Relaxed surfaces of K2Ir2Pt2As3Ga (C2)

Miller indices refer to the conventional cell with roughly a = 5.7 Å, b = 13.6 Å, c = 5.7 Å, beta = 90.2°. A slab's termination, or an adsorbate's site, needn't be the most stable one. Unless it was free, the lattice is the bulk crystal's, which may come from another functional.

A (010) slab with C added as an adsorbate (6 As, 1 C, 2 Ga, 4 Ir, 4 K and 4 Pt atoms), relaxed in r2SCAN with the first 13 atoms held:
21
Lattice="0.0321 5.6731 0 -5.674 0 0 0 0 29.192" pbc="T T F"
K -2.821 2.837 6.871
Ga 0.016 2.837 8.423
As -2.837 0 8.59
Pt -4.268 1.438 9.988
Ir -1.416 1.413 10
Pt -1.374 4.235 9.988
Ir -4.226 4.26 10
As 0 0 11.424
As -2.821 2.837 11.421
K -2.837 0 13.34
K 0.016 2.837 13.352
Ga 0 0 15.262
As -2.821 2.837 15.397
Pt -1.392 1.397 16.791
Ir -1.438 4.293 16.837
Ir -4.139 1.371 16.894
Pt -4.223 4.27 16.859
C -2.72 5.613 17.684
As -0.005 2.81 18.211
As -3.394 0.677 19.324
K -0.568 5.346 20.047

A (010) slab (6 As, 2 Ga, 4 Ir, 4 K and 4 Pt atoms), relaxed in r2SCAN with the first 13 atoms held:
20
Lattice="0.0321 5.6731 0 -5.674 0 0 0 0 29.192" pbc="T T F"
K -2.821 2.837 6.871
Ga 0.016 2.837 8.423
As -2.837 0 8.59
Pt -4.268 1.438 9.988
Ir -1.416 1.413 10
Pt -1.374 4.235 9.988
Ir -4.226 4.26 10
As 0 0 11.424
As -2.821 2.837 11.421
K -2.837 0 13.34
K 0.016 2.837 13.352
Ga 0 0 15.262
As -2.821 2.837 15.397
Ir -4.244 1.425 16.807
Pt -1.395 1.4 16.799
Pt -4.251 4.272 16.798
Ir -1.403 4.25 16.807
As -2.842 0.001 18.235
As 0.013 2.837 18.234
K -0.012 0 19.799

A (010) slab with CH3 added as an adsorbate (6 As, 1 C, 2 Ga, 3 H, 4 Ir, 4 K and 4 Pt atoms), relaxed in r2SCAN with the first 17 atoms held:
24
Lattice="0.0321 5.6731 0 -5.674 0 0 0 0 29.192" pbc="T T F"
K 0 0 6.871
As -2.837 0 8.456
As 0.016 2.837 8.456
Ir -4.242 1.424 9.883
Pt -1.39 1.399 9.894
Ir -1.399 4.25 9.883
Pt -4.252 4.274 9.894
As -2.821 2.837 11.295
Ga 0 0 11.43
K 0.016 2.837 13.34
K -2.837 0 13.352
As 0 0 15.268
As -2.821 2.837 15.271
Pt -4.268 1.438 16.704
Ir -1.416 1.413 16.692
Pt -1.374 4.235 16.704
Ir -4.226 4.26 16.692
As -2.834 0.029 18.091
Ga 0.013 2.81 18.23
K -2.82 3.023 19.725
C -5.632 2.356 20.255
H -4.801 1.666 20.438
H -0.825 1.742 20.521
H -5.566 3.192 20.962
